Relaxed structures: amorphous Si15Ge10Te40Se35

A learned potential made each cell by melting and quenching, and DFT then relaxed it at 0 K.

A cell of the glass, with its volume free (10 Ge, 35 Se, 15 Si and 40 Te atoms), relaxed in r2SCAN+rVV10:
100
Lattice="15.0564 0 0 0 15.0564 0 0 0 15.0564" pbc="T T T"
Se 8.666 5.137 0.268
Se 6.557 10.438 0.285
Te 0.403 9.561 0.367
Te 13.376 5.677 0.466
Ge 4.163 10.62 0.477
Se 5.225 5.363 0.75
Se 1.385 1.532 0.778
Se 6.972 1.954 1.442
Te 12.297 10.262 1.362
Si 14.773 0.231 1.643
Si 7.031 4.234 1.612
Te 4.272 14.117 2.095
Te 0.504 5.278 2.177
Si 0.488 2.812 2.474
Se 13.463 1.853 2.609
Te 8.959 8.324 2.655
Se 8.024 13.783 2.659
Se 11.495 13.899 2.696
Te 3.449 11.522 2.833
Te 13.082 8.3 3.141
Se 0.423 13.705 3.124
Te 1.986 8.734 3.35
Ge 11.534 11.609 3.439
Se 11.045 4.942 3.479
Si 7.558 2.199 3.642
Si 10.872 7.202 3.821
Se 7.286 4.467 3.856
Ge 6.056 14.145 3.941
Si 9.714 14.5 3.953
Se 9.784 1.722 4.062
Se 1.695 2.6 4.352
Te 9.344 10.448 4.358
Te 3.437 6.211 4.638
Te 1.778 14.953 4.987
Se 6.155 1.172 5.116
Se 13.058 11.614 5.307
Te 6.3 12.158 5.579
Te 14.882 6.769 5.836
Te 0.905 9.384 5.814
Ge 11.085 5.019 5.878
Se 2.294 12.27 5.916
Se 9.751 13.384 5.986
Se 10.731 7.353 6.12
Te 4.023 8.332 6.403
Te 12.917 0.59 6.459
Si 12.021 13.278 6.506
Te 13.393 4.044 6.615
Te 3.792 4.306 6.773
Se 7.235 6.242 6.831
Si 4.261 12.505 6.974
Se 9.7 3.582 7.217
Te 1.009 2.186 7.79
Ge 5.052 6.314 7.776
Te 7.064 9.475 8.052
Te 4.425 14.761 8.12
Si 8.156 4.803 8.314
Ge 14.261 7.166 8.338
Te 13.303 9.604 8.449
Ge 14.299 0.442 8.706
Te 4.547 10.632 8.728
Te 9.375 10.772 8.764
Se 9.517 0.45 8.913
Se 6.675 3.138 8.925
Te 12.068 12.764 8.959
Te 12.76 5.183 9.084
Te 15.002 13.009 9.083
Se 1.332 6.745 9.346
Te 2.804 2.831 9.815
Si 8.125 1.815 10.132
Se 8.747 6.09 10.133
Se 4.846 6.749 10.106
Te 2.789 13.706 10.088
Si 10.645 0.828 10.867
Ge 12.445 9.481 10.887
Te 13.15 1.002 11.065
Se 10.076 9.832 11.071
Si 6.734 6.076 11.216
Se 6.607 0.574 11.286
Te 1.611 9.85 11.327
Se 9.672 2.818 11.477
Ge 0.659 7.445 11.511
Te 1.89 0.94 11.604
Se 7.185 11.921 11.711
Te 13.089 7.163 11.879
Te 0.241 3.759 12.073
Si 7.889 14.034 12.318
Se 6.283 4.174 12.405
Se 10.176 14.19 12.363
Se 12.975 11.235 12.453
Se 6.918 7.568 12.959
Te 1.755 5.778 13.195
Ge 0.174 10.92 13.183
Se 3.964 12.023 13.592
Si 6.239 12.078 13.784
Te 0.969 13.388 13.779
Te 13.174 3.503 13.952
Si 6.768 5.605 14.122
Se 7.104 14.066 14.455
Te 13.556 14.087 14.831
Te 2.906 8.373 15.032

A cell of the glass, with its volume free (10 Ge, 35 Se, 15 Si and 40 Te atoms), relaxed in r2SCAN+rVV10:
100
Lattice="14.9996 0 0 0 14.9996 0 0 0 14.9996" pbc="T T T"
Se 9.527 9.223 0.095
Ge 12.368 2.863 0.15
Si 0.366 3.874 0.348
Se 11.492 5.247 0.265
Si 4.555 9.019 0.337
Si 9.367 4.63 0.386
Te 0.556 6.508 0.361
Se 0.776 14.947 0.474
Se 2.627 3.501 0.732
Se 4.227 13.793 0.764
Se 10.179 12.875 0.87
Te 13.454 13.975 0.903
Si 3.624 11.663 1.36
Se 9.143 2.609 1.517
Te 13.103 10.117 1.491
Si 10.632 10.688 1.453
Se 4.201 7.128 1.601
Se 8.028 5.941 1.736
Se 5.515 10.457 1.843
Se 14.107 3.143 2.014
Si 2.343 14.248 1.986
Se 5.592 3.53 2.716
Si 7.825 3.946 2.813
Se 1.993 12.172 2.912
Te 6.867 14.489 2.937
Ge 0.528 6.41 3.062
Te 12.759 0.4 3.198
Se 13.202 6.151 3.221
Ge 12.665 8.457 3.456
Te 2.726 1.094 3.645
Te 1.391 8.747 3.647
Ge 5.339 1.399 3.808
Se 10.367 8.064 3.849
Te 9.619 10.495 3.757
Se 1.694 4.659 4.218
Te 11.052 13.763 4.647
Te 8.844 0.413 4.726
Se 8.743 4.031 4.933
Te 14.282 9.304 5.353
Se 13.419 3.164 5.547
Te 4.855 9.63 5.603
Te 13.902 12.512 5.822
Si 0.3 4.391 6.005
Se 5.531 1.84 6.143
Te 3.015 13.48 6.072
Te 5.912 6.262 6.274
Ge 6.869 3.825 6.435
Te 2.608 10.805 6.723
Se 6.806 12.964 6.69
Se 14.645 6.286 7.11
Te 10.672 5.915 7.238
Te 8.798 9.511 7.233
Ge 6.502 10.674 7.306
Te 14.295 14.783 7.399
Ge 12.104 3.723 7.474
Te 10.377 1.775 7.605
Se 1.537 3.422 7.697
Te 12.558 11.017 7.776
Te 10.002 12.016 7.794
Se 2.947 7.49 8.133
Te 3.636 14.448 8.595
Ge 4.922 6.29 8.677
Si 0.125 4.856 8.824
Si 5.926 13.244 8.779
Te 12.036 14.889 8.886
Te 7.504 3.483 8.965
Te 12.052 7.486 8.978
Te 4.803 3.794 9.465
Se 5.66 11.098 9.516
Se 13.283 3.685 9.553
Te 1.69 11.811 9.594
Te 0.056 9.499 9.695
Se 7.591 14.405 9.861
Si 1.822 7.749 10.079
Se 6.298 7.487 10.262
Te 0.268 0.652 10.767
Se 0.862 5.778 10.787
Ge 11.073 6.854 11.287
Te 10.356 4.354 11.534
Te 0.091 13.073 11.596
Te 4.57 1.09 11.689
Se 9.355 8.469 11.709
Se 2.956 8.716 11.804
Si 7.143 13.743 12.019
Si 4.874 7.501 12.055
Te 4.681 13.3 12.143
Te 2.066 1.75 12.562
Te 10.43 0.024 12.713
Te 4.244 5.148 12.753
Se 11.778 11.361 12.808
Se 8.098 11.8 12.771
Te 12.855 7.848 12.919
Te 8.195 4.795 13.126
Si 10.838 9.302 13.223
Te 7.858 0.639 13.506
Se 14.311 3.345 13.463
Se 6.062 8.678 13.638
Si 10.071 12.682 13.557
Se 2.705 10.271 14.789
Ge 3.084 5.731 14.991

A cell of the glass, with its volume free (10 Ge, 35 Se, 15 Si and 40 Te atoms), relaxed in r2SCAN+rVV10:
100
Lattice="14.9705 0 0 0 14.9705 0 0 0 14.9705" pbc="T T T"
Ge 1.271 4.368 0.173
Se 0.508 1.108 0.332
Se 2.317 6.503 0.302
Te 11.355 9.773 0.334
Ge 13.348 8.046 0.614
Te 0.429 9.595 0.619
Te 9.165 0.343 1.055
Te 9.75 6.152 1.288
Se 5.67 4.856 1.365
Se 12.588 3.354 1.625
Se 4.042 9.956 1.688
Si 3.494 5.392 1.9
Se 2.236 3.494 2.174
Te 13.606 12.852 2.43
Te 8.841 2.665 2.519
Si 11.803 5.3 2.546
Se 13.523 6.831 2.638
Te 7.415 8.394 2.655
Te 3.684 13.958 2.713
Te 11.601 11.02 2.769
Se 7.117 12.245 2.759
Si 4.883 11.707 2.904
Si 6.033 6.293 3.09
Se 3.856 6.716 3.719
Te 0.658 11.544 3.744
Se 9.753 14.132 4.4
Se 0.199 0.327 4.666
Ge 9.558 1.497 4.72
Se 11.865 2.169 4.93
Te 11.359 4.923 5.028
Te 7.223 5.128 4.995
Se 4.879 10.795 5.011
Si 6.727 12.163 5.027
Te 10.773 7.916 5.059
Si 4.069 14.483 5.132
Se 3.629 1.763 5.386
Si 0.748 13.266 5.605
Te 13.949 8.841 5.681
Te 7.984 7.648 5.816
Se 6.22 14.245 5.898
Si 1.44 1.646 6.074
Se 0.557 3.761 6.063
Te 8.537 11.153 6.454
Te 12.448 11.156 6.457
Ge 10.353 13.249 6.577
Se 2.786 13.301 6.64
Te 8.272 2.305 6.828
Ge 12.396 0.965 7.131
Se 3.097 6.412 7.668
Te 14.398 12.615 7.672
Te 13.658 7.172 7.803
Te 10.88 7.299 7.935
Te 9.786 0.469 8.232
Si 14.849 3.141 8.189
Se 1.014 1.12 8.283
Se 12.643 2.954 8.605
Se 5.611 8.565 8.917
Te 3.817 2.776 9.169
Te 6.2 4.142 9.433
Si 2.647 4.984 9.426
Si 3.497 7.812 9.449
Te 1.556 9.39 9.434
Te 7.138 12.441 9.368
Se 0.434 4.608 9.843
Te 9.357 4.77 10.243
Te 12.121 13.894 10.299
Te 11.579 6.306 10.695
Te 9.592 10.183 10.723
Te 12.402 11.191 10.71
Te 6.399 10.107 10.823
Te 2.947 12.574 10.807
Te 6.229 14.661 10.754
Se 3.335 6.306 11.176
Ge 1.737 10.478 11.821
Se 0.515 0.276 11.916
Se 9.855 1.473 12.071
Te 6.392 3.282 12.082
Te 10.344 8.193 12.409
Si 10.967 14.481 12.479
Ge 8.236 5.082 12.612
Ge 7.99 0.079 12.657
Se 13.247 3.013 12.858
Se 2.26 3.606 13.113
Te 6.406 6.952 13.15
Se 3.344 9.248 13.134
Se 9.301 13.068 13.113
Ge 3.713 13.414 13.12
Te 14.37 10.591 13.159
Si 1.828 1.407 13.415
Se 3.983 0.756 13.511
Si 14.018 0.974 13.541
Se 13.229 6.446 13.792
Se 5.604 12.178 13.945
Se 12.479 14.411 14.203
Te 9.848 4.079 14.37
Si 3.801 10.934 14.627
Se 6.984 0.645 14.749
Te 7.402 8.879 14.737
Se 2.178 12.537 14.734
Ge 13.782 4.344 14.779

A cell of the glass, with its volume free (10 Ge, 35 Se, 15 Si and 40 Te atoms), relaxed in r2SCAN+rVV10:
100
Lattice="15.0412 0 0 0 15.0412 0 0 0 15.0412" pbc="T T T"
Te 1.507 11.05 0.018
Te 5.571 0.798 0.37
Te 9.842 4.688 0.353
Se 9.972 11.478 0.433
Si 9.37 7.17 0.53
Te 13.889 11.112 0.558
Te 3.602 4.519 0.686
Te 6.841 7.408 0.789
Te 3.064 1.786 1.105
Te 2.452 13.515 1.222
Te 12.548 4.748 1.313
Te 2.453 7.347 1.456
Te 12.044 14.218 1.904
Te 10.839 1.627 2.007
Te 10.844 8.277 2.238
Te 7.327 14.02 2.171
Se 7.057 2.984 2.45
Te 6.897 9.672 2.708
Ge 8.472 1.123 3.113
Ge 3.654 4.373 3.261
Te 3.139 9.589 3.337
Te 14.438 7.219 3.458
Te 3.944 12.331 3.575
Se 0.389 14.89 3.707
Ge 8.842 8.476 3.862
Te 9.228 12.772 3.974
Ge 5.311 2.763 4.076
Se 4.57 6.42 4.128
Te 1.33 3.846 4.273
Te 0.397 9.584 4.458
Te 10.856 4.916 4.63
Te 12.445 10.458 4.749
Te 4.363 0.421 4.753
Ge 1.892 1.358 4.849
Te 8.413 6.122 4.923
Ge 12.432 6.959 5.524
Te 8.712 1.212 5.717
Te 9.584 10.162 5.822
Te 5.471 10.97 5.753
Se 12.462 14.423 5.926
Si 14.761 14.454 5.858
Te 7.575 13.735 5.993
Se 5.818 3.601 6.253
Si 4.708 5.603 6.254
Si 12.895 12.243 6.5
Se 13.989 5.468 6.765
Se 0.128 12.378 6.771
Se 0.892 0.978 7.013
Se 2.704 5.642 7.388
Se 5.88 7.124 7.51
Te 10.135 8.01 7.528
Te 4.402 12.769 7.594
Se 14.17 8.973 7.864
Se 2.764 9.346 8.012
Se 11.603 11.88 8.349
Si 3.794 7.344 8.448
Se 8.818 3.468 8.574
Ge 11.992 9.528 8.654
Si 13.213 5.087 8.831
Se 12.588 2.849 8.91
Se 6.899 10.151 9.357
Se 5.243 4.045 9.58
Si 5.371 11.815 9.701
Se 3.806 0.521 9.833
Si 10.713 3.734 9.84
Se 11.317 5.938 9.868
Si 14.417 8.311 10.049
Si 7.377 3.764 10.339
Si 2.805 9.431 10.281
Te 0.078 5.899 10.366
Se 0.443 2.224 10.565
Se 3.834 7.436 10.741
Te 12.54 14.575 10.658
Si 4.949 2.21 10.884
Se 12.411 8.989 10.935
Se 6.667 13.262 10.937
Se 0.74 9.745 11.202
Si 7.632 11.204 11.276
Se 3.761 11.261 11.252
Si 2.268 1.147 11.408
Se 9.897 11.276 11.49
Se 7.092 1.832 11.552
Te 8.107 5.827 11.591
Si 14.447 0.683 11.894
Se 10.303 3.145 12.019
Ge 11.383 1.063 12.426
Se 1.221 14.472 12.504
Se 3.525 2.619 12.609
Se 6.987 10.167 13.207
Te 13.117 12.405 13.176
Se 10.206 7.975 13.561
Ge 9.345 10.21 13.562
Se 9.699 14.884 13.563
Se 13.353 1.499 13.735
Te 13.664 5.062 13.835
Te 6.983 4.98 13.967
Te 1.508 8.042 14.025
Te 13.789 7.789 14.132
Te 4.439 13.518 14.308
Ge 11.174 13.363 14.625

A cell of the glass, with its volume free (10 Ge, 35 Se, 15 Si and 40 Te atoms), relaxed in r2SCAN+rVV10:
100
Lattice="14.8692 0 0 0 14.8692 0 0 0 14.8692" pbc="T T T"
Si 14.417 2.755 0.138
Te 2.498 6.855 0.501
Se 4.936 13.029 0.485
Si 8.295 1.6 0.596
Se 12.734 3.904 1.148
Se 8.269 7.024 1.258
Te 11.806 9.349 1.308
Te 10.596 13.625 1.321
Si 6.753 8.745 1.443
Se 14.37 12.53 1.43
Si 13.02 14.403 1.386
Se 9.194 3.407 1.635
Se 7.756 10.786 1.657
Se 1.168 2.886 1.777
Se 2.405 10.581 1.972
Te 4.476 3.58 2.339
Se 7.183 0.669 2.39
Si 3.763 12.398 2.37
Te 0.654 6.984 2.498
Si 10.029 7.944 2.462
Ge 14.539 4.573 2.581
Te 2.642 14.579 2.973
Se 10.919 5.919 3.138
Se 5.389 7.862 3.051
Se 11.669 11.509 3.335
Se 13.569 0.535 3.376
Si 7.943 2.601 3.373
Ge 0.274 13.593 3.451
Ge 3.889 9.617 3.635
Se 6.358 4.132 3.991
Se 4.995 11.651 4.135
Se 9.041 8.897 4.277
Se 13.308 8.477 4.741
Si 10.04 10.927 4.746
Si 12.296 6.433 4.877
Te 8.456 12.866 4.955
Te 13.733 4.373 5.057
Te 9.527 2.375 5.311
Se 2.476 8.742 5.316
Te 14.61 12.097 5.56
Se 6.007 0.634 5.847
Te 2.809 3.193 5.96
Te 6.36 9.293 6.506
Te 0.577 1.446 6.635
Ge 12.074 8.784 6.75
Te 12.867 14.353 6.809
Se 11.216 6.573 6.891
Se 10.61 10.624 6.939
Si 7.789 1.566 6.969
Ge 2.523 14.38 7.027
Ge 3.882 9.3 7.191
Ge 4.695 2.021 7.29
Te 6.652 6.675 7.368
Te 7.651 12.53 7.577
Se 0.987 6.576 7.678
Se 3.844 11.527 7.927
Te 1.221 12.342 8.334
Te 6.648 3.36 8.385
Se 13.401 9.6 8.519
Te 8.884 14.779 8.575
Te 10.312 3.62 8.789
Ge 2.841 7.638 8.817
Ge 14.48 2.802 8.949
Te 12.089 1.422 8.988
Te 3.666 0.594 9.219
Si 14.756 7.909 9.157
Te 13.354 13.274 9.28
Si 7.391 7.467 9.677
Se 9.676 7.303 9.816
Te 3.159 3.775 10.097
Se 1.507 9.227 10.083
Se 6.716 9.634 10.13
Te 10.298 11.38 10.395
Se 3.76 6.269 10.528
Se 0.17 1.162 10.697
Te 13.641 6.326 10.739
Te 9.116 3.063 11.221
Te 2.855 12.433 11.175
Se 6.856 6.143 11.484
Si 8.359 10.241 11.625
Ge 1.53 2.663 11.913
Si 9.007 6.768 11.954
Te 12.199 8.345 12.089
Te 13.936 10.528 12.778
Te 11.514 12 12.788
Te 7.42 12.285 12.786
Te 10.398 4.877 12.928
Te 1.592 8.042 13.067
Se 0.046 4.063 13.2
Se 9.02 8.718 13.222
Te 1.519 13.84 13.199
Te 2.397 10.788 13.487
Te 2.962 1.249 13.595
Te 6.668 2.168 13.626
Se 9.739 0.354 14.267
Se 13.55 0.737 14.328
Te 12.388 7.038 14.523
Se 5.464 9.18 14.456
Te 5.413 4.376 14.756
Si 6.33 11.269 14.805

A cell of the glass, with its volume free (10 Ge, 35 Se, 15 Si and 40 Te atoms), relaxed in r2SCAN+rVV10:
100
Lattice="15.009 0 0 0 15.009 0 0 0 15.009" pbc="T T T"
Te 9.6 3.152 0.25
Te 7.485 6.551 0.209
Te 13.021 10.604 0.216
Te 8.768 10.486 0.339
Se 2.899 13.825 0.319
Se 5.6 2.589 0.539
Te 14.417 6.555 0.764
Te 3.997 7.591 0.839
Si 1.679 11.982 0.982
Te 1.035 2.446 1.337
Te 14.185 12.76 1.648
Ge 1.698 7.22 1.979
Se 6.19 13.074 2.265
Si 3.963 13.43 2.315
Te 12.296 2.431 2.769
Se 2.935 11.415 2.792
Te 12.692 7.464 2.895
Te 2.96 5.062 2.995
Te 7.835 1.573 3.083
Te 14.731 1.192 3.419
Te 3.325 0.456 3.703
Te 8.733 6.5 3.701
Se 6.24 9.516 3.678
Se 1.29 8.688 3.8
Se 10.029 9.883 3.886
Te 13.8 11.602 4.18
Te 6.022 3.35 4.266
Ge 6.168 11.83 4.338
Si 8.164 8.771 4.646
Te 11.648 13.417 4.57
Si 14.472 7.605 4.681
Te 11.177 3.126 5.148
Se 14.611 5.354 5.115
Te 9.337 1.027 5.291
Te 3.689 6.184 5.348
Si 10.015 11.629 5.334
Se 8.029 12.756 5.576
Te 7.677 4.947 5.699
Te 4.93 0.154 5.948
Se 2.164 12.114 5.895
Ge 4.476 12.625 6.077
Ge 1.542 5.283 6.481
Te 14.295 8.955 6.763
Se 10.909 7.018 6.932
Se 7.723 8.807 6.881
Se 1.881 3.003 7.095
Se 13.596 0.942 7.193
Se 10.781 10.959 7.391
Si 9.872 8.85 7.69
Se 5.624 11.54 7.84
Se 14.215 12.301 7.967
Si 1.484 12.43 8.048
Ge 13.004 7.018 8.27
Se 10.26 14.804 8.378
Se 1.414 6.176 8.689
Si 14.513 14.465 8.661
Se 8.303 3.007 8.832
Si 12.127 1.059 8.93
Se 1.767 14.558 8.881
Si 2.042 4.013 9.128
Se 11.972 3.298 9.348
Se 2.075 10.707 9.417
Se 6.65 14.93 9.549
Si 8.7 0.907 9.647
Si 4.291 11.186 9.644
Se 9.687 8.706 9.992
Se 4.109 4.017 10.107
Te 5.345 8.943 10.124
Te 12.214 8.982 10.253
Si 9.942 3.297 10.403
Se 13.327 14.953 10.548
Se 0.829 2.927 10.745
Se 4.134 12.987 11.052
Te 7.883 11.637 11.183
Se 9.599 5.263 11.445
Si 6.321 13.592 11.386
Se 9.704 1.368 11.643
Te 2.998 7.925 11.594
Si 2.841 3.133 11.795
Se 6.674 3.508 12.276
Te 10.899 12.394 12.258
Se 3.511 1.035 12.389
Te 6.653 7.746 12.699
Te 13.605 12.077 12.969
Te 1.047 6.262 13.07
Te 12.989 7.958 13.15
Te 13.109 4.101 13.222
Ge 5.58 1.661 13.319
Ge 7.107 10.247 13.336
Se 6.756 14.596 13.406
Ge 10.674 4.874 13.583
Ge 3.633 9.2 13.84
Te 2.934 4.463 13.932
Se 5.007 11.117 13.98
Te 12.61 1.481 14.118
Te 0.241 0.866 14.207
Te 10.497 7.393 14.314
Te 1.263 10.226 14.252
Ge 7.267 4.014 14.534
Te 9.78 12.934 14.671
